Relaxed structures: Fm-3m Ag(111) on I4/mcm TlInSe2(110)

16 cells of Ag(111) on 3 of TlInSe2(110), with [1-10] along [1-10]; the film is strained by +3.0% and −1.2% in the plane and −0.5% along its normal. The learned potential PET-MAD placed the film on the substrate, for up to three pairs of terminations. DFT then relaxed up to 6 Å on each side of the interface, with the rest of the substrate held and the rest of the film rigid, and the same atoms of each slab alone.

The interface (Ag80In24Se48Tl24), relaxed in r2SCAN+rVV10:
176
Lattice="-9.7794 5.8835 0 -0.4198 -11.767 0 0 0 48" pbc="T T F"
Tl -4.439 -7.411 7.096
Tl -7.558 -1.527 7.096
Tl -0.899 -1.527 7.096
Se -5.977 -4.42 7.608
Se -9.097 1.463 7.608
Se -2.438 1.463 7.608
In -1.911 -8.897 9.581
Se -6.04 -8.302 9.62
Se -2.818 -6.419 9.604
In -6.948 -5.819 9.577
In -0.289 -5.819 9.577
In -5.031 -3.014 9.581
Se -9.16 -2.418 9.62
Se -2.5 -2.418 9.62
Se -5.938 -0.535 9.604
In -3.409 0.064 9.577
In -8.151 2.87 9.581
Se -9.058 5.348 9.604
Se -5.988 -4.419 11.577
Se -9.108 1.464 11.577
Se -2.449 1.464 11.577
Tl -4.425 -7.354 12.473
Tl -9.314 -4.413 12.473
Tl -2.655 -4.413 12.473
Tl -7.544 -1.471 12.473
Tl -0.885 -1.471 12.473
Tl -5.775 1.471 12.473
Se -1.095 -7.354 13.345
Se -4.215 -1.471 13.345
Se -7.335 4.413 13.345
In -1.98 -8.825 15.326
In -6.869 -5.884 15.326
In -0.21 -5.884 15.326
Se -4.287 -5.434 15.326
Se -7.682 -3.391 15.326
Se -1.023 -3.391 15.326
In -5.1 -2.942 15.326
In -3.33 0 15.326
Se -7.407 0.449 15.326
Se -0.747 0.449 15.326
Se -4.143 2.492 15.326
In -8.22 2.942 15.326
Se -1.095 -7.354 17.308
Se -4.215 -1.471 17.308
Se -7.335 4.413 17.308
Tl -4.425 -7.354 18.18
Tl -9.314 -4.413 18.18
Tl -2.655 -4.413 18.18
Tl -7.544 -1.471 18.18
Tl -0.885 -1.471 18.18
Tl -5.775 1.471 18.18
Se -5.984 -4.413 19.051
Se -9.104 1.471 19.051
Se -2.445 1.471 19.051
In -1.98 -8.825 21.033
Se -2.793 -6.333 21.033
In -6.869 -5.884 21.033
In -0.21 -5.884 21.033
In -5.1 -2.942 21.033
Se -9.176 -2.492 21.033
Se -2.517 -2.492 21.033
Se -5.913 -0.449 21.033
In -3.33 0 21.033
In -8.22 2.942 21.033
Se -5.637 3.391 21.033
Se -9.033 5.434 21.033
Se -5.984 -4.413 23.014
Se -9.104 1.471 23.014
Se -2.445 1.471 23.014
Tl -4.425 -7.354 23.886
Tl -9.314 -4.413 23.886
Tl -2.655 -4.413 23.886
Tl -7.544 -1.471 23.886
Tl -0.885 -1.471 23.886
Tl -5.775 1.471 23.886
Se -7.746 -7.352 24.847
Se -1.079 -7.338 24.794
Se -4.248 -1.496 24.764
Se -1.182 -11.276 26.64
Se -1.016 -3.448 26.729
In -3.305 -0.04 26.718
Se -4.156 2.463 26.693
In -2.032 -8.761 26.774
In -6.816 -5.923 26.846
Se -4.275 -5.378 26.769
Se -7.727 -3.451 26.806
In -5.193 -2.9 26.778
In -9.915 -0.061 26.812
Se -7.372 0.481 26.792
In -8.248 2.962 26.823
Se -4.176 -1.457 28.744
Se -1.126 -7.364 28.804
Se -7.348 4.396 28.854
Tl -9.531 -4.615 29.13
Tl -2.625 -4.283 29.147
Tl -5.624 1.516 29.172
Ag -1.757 -8.272 31.53
Ag -8.966 -0.909 31.538
Ag -3.97 -0.91 31.534
Ag -1.433 0.563 31.549
Ag -8.782 4.95 31.548
Ag -4.202 -6.801 31.564
Ag -6.611 -5.296 31.561
Ag -1.61 -5.33 31.647
Ag -4.119 -3.875 31.635
Ag -6.534 -2.387 31.556
Ag -1.514 -2.371 31.573
Ag -8.884 2.012 31.555
Ag -3.841 2.041 31.579
Ag -6.308 3.516 31.554
Ag -9.035 -3.819 31.728
Ag -6.481 0.516 31.678
Ag -2.584 -9.686 33.893
Ag -5.053 -8.225 33.897
Ag -2.501 -6.755 33.9
Ag -7.495 -6.741 33.881
Ag -9.94 -5.303 33.917
Ag -4.935 -5.297 33.919
Ag -7.356 -3.812 33.935
Ag -2.388 -3.797 33.92
Ag -9.847 -2.316 33.914
Ag -4.824 -2.317 33.893
Ag -7.292 -0.893 33.923
Ag -2.29 -0.865 33.888
Ag -9.71 0.608 33.912
Ag -4.721 0.602 33.902
Ag -7.171 2.101 33.907
Ag -9.616 3.546 33.897
Ag -0.893 -9.664 36.227
Ag -3.338 -8.193 36.227
Ag -5.783 -6.722 36.227
Ag -0.789 -6.722 36.227
Ag -8.228 -5.251 36.227
Ag -3.233 -5.251 36.227
Ag -5.678 -3.78 36.227
Ag -0.684 -3.78 36.227
Ag -8.123 -2.31 36.227
Ag -3.128 -2.31 36.227
Ag -5.573 -0.839 36.227
Ag -0.579 -0.839 36.227
Ag -8.018 0.632 36.227
Ag -3.024 0.632 36.227
Ag -5.468 2.103 36.227
Ag -7.913 3.574 36.227
Ag -1.646 -8.151 38.548
Ag -4.091 -6.68 38.548
Ag -6.536 -5.209 38.548
Ag -1.541 -5.209 38.548
Ag -8.981 -3.739 38.548
Ag -3.986 -3.739 38.548
Ag -6.431 -2.268 38.548
Ag -1.436 -2.268 38.548
Ag -8.876 -0.797 38.548
Ag -3.881 -0.797 38.548
Ag -6.326 0.674 38.548
Ag -1.331 0.674 38.548
Ag -8.771 2.145 38.548
Ag -3.776 2.145 38.548
Ag -6.221 3.616 38.548
Ag -8.666 5.087 38.548
Ag -2.509 -9.583 40.888
Ag -4.954 -8.112 40.888
Ag -7.399 -6.641 40.888
Ag -2.404 -6.641 40.888
Ag -9.844 -5.17 40.888
Ag -4.849 -5.17 40.888
Ag -7.294 -3.7 40.888
Ag -2.299 -3.7 40.888
Ag -9.739 -2.229 40.888
Ag -4.744 -2.229 40.888
Ag -7.189 -0.758 40.888
Ag -2.194 -0.758 40.888
Ag -9.634 0.713 40.888
Ag -4.639 0.713 40.888
Ag -7.084 2.184 40.888
Ag -9.529 3.655 40.888

The strained slab of Fm-3m Ag(111) alone (Ag80), relaxed in r2SCAN+rVV10:
80
Lattice="-9.7794 5.8835 0 -0.4198 -11.767 0 0 0 22.4" pbc="T T F"
Ag -1.738 -8.257 6.537
Ag -4.181 -6.787 6.536
Ag -6.626 -5.315 6.535
Ag -1.633 -5.312 6.537
Ag -9.07 -3.84 6.537
Ag -4.076 -3.846 6.537
Ag -6.52 -2.371 6.535
Ag -1.526 -2.369 6.537
Ag -8.967 -0.899 6.536
Ag -3.971 -0.9 6.538
Ag -6.419 0.566 6.537
Ag -1.421 0.568 6.539
Ag -8.861 2.042 6.537
Ag -3.865 2.04 6.537
Ag -6.309 3.51 6.537
Ag -8.756 4.98 6.537
Ag -2.592 -9.69 8.878
Ag -5.04 -8.222 8.879
Ag -7.485 -6.747 8.877
Ag -2.492 -6.748 8.877
Ag -9.93 -5.281 8.875
Ag -4.935 -5.28 8.878
Ag -7.378 -3.807 8.876
Ag -2.384 -3.806 8.875
Ag -9.826 -2.333 8.876
Ag -4.83 -2.333 8.877
Ag -7.277 -0.868 8.879
Ag -2.282 -0.865 8.879
Ag -9.718 0.608 8.877
Ag -4.725 0.608 8.876
Ag -7.169 2.078 8.875
Ag -9.615 3.547 8.879
Ag -0.904 -9.647 11.204
Ag -3.349 -8.176 11.204
Ag -5.793 -6.706 11.204
Ag -0.799 -6.706 11.204
Ag -8.238 -5.235 11.204
Ag -3.244 -5.235 11.204
Ag -5.689 -3.764 11.204
Ag -0.694 -3.764 11.204
Ag -8.133 -2.293 11.204
Ag -3.139 -2.293 11.204
Ag -5.584 -0.822 11.204
Ag -0.589 -0.822 11.204
Ag -8.028 0.649 11.204
Ag -3.034 0.649 11.204
Ag -5.479 2.12 11.204
Ag -7.923 3.591 11.204
Ag -1.657 -8.134 13.525
Ag -4.101 -6.664 13.525
Ag -6.546 -5.193 13.525
Ag -1.552 -5.193 13.525
Ag -8.991 -3.722 13.525
Ag -3.996 -3.722 13.525
Ag -6.441 -2.251 13.525
Ag -1.447 -2.251 13.525
Ag -8.886 -0.78 13.525
Ag -3.891 -0.78 13.525
Ag -6.336 0.691 13.525
Ag -1.342 0.691 13.525
Ag -8.781 2.162 13.525
Ag -3.787 2.162 13.525
Ag -6.231 3.632 13.525
Ag -8.676 5.103 13.525
Ag -2.519 -9.566 15.865
Ag -4.964 -8.095 15.865
Ag -7.409 -6.625 15.865
Ag -2.415 -6.625 15.865
Ag -9.854 -5.154 15.865
Ag -4.859 -5.154 15.865
Ag -7.304 -3.683 15.865
Ag -2.31 -3.683 15.865
Ag -9.749 -2.212 15.865
Ag -4.755 -2.212 15.865
Ag -7.199 -0.741 15.865
Ag -2.205 -0.741 15.865
Ag -9.644 0.73 15.865
Ag -4.649 0.73 15.865
Ag -7.094 2.201 15.865
Ag -9.539 3.671 15.865
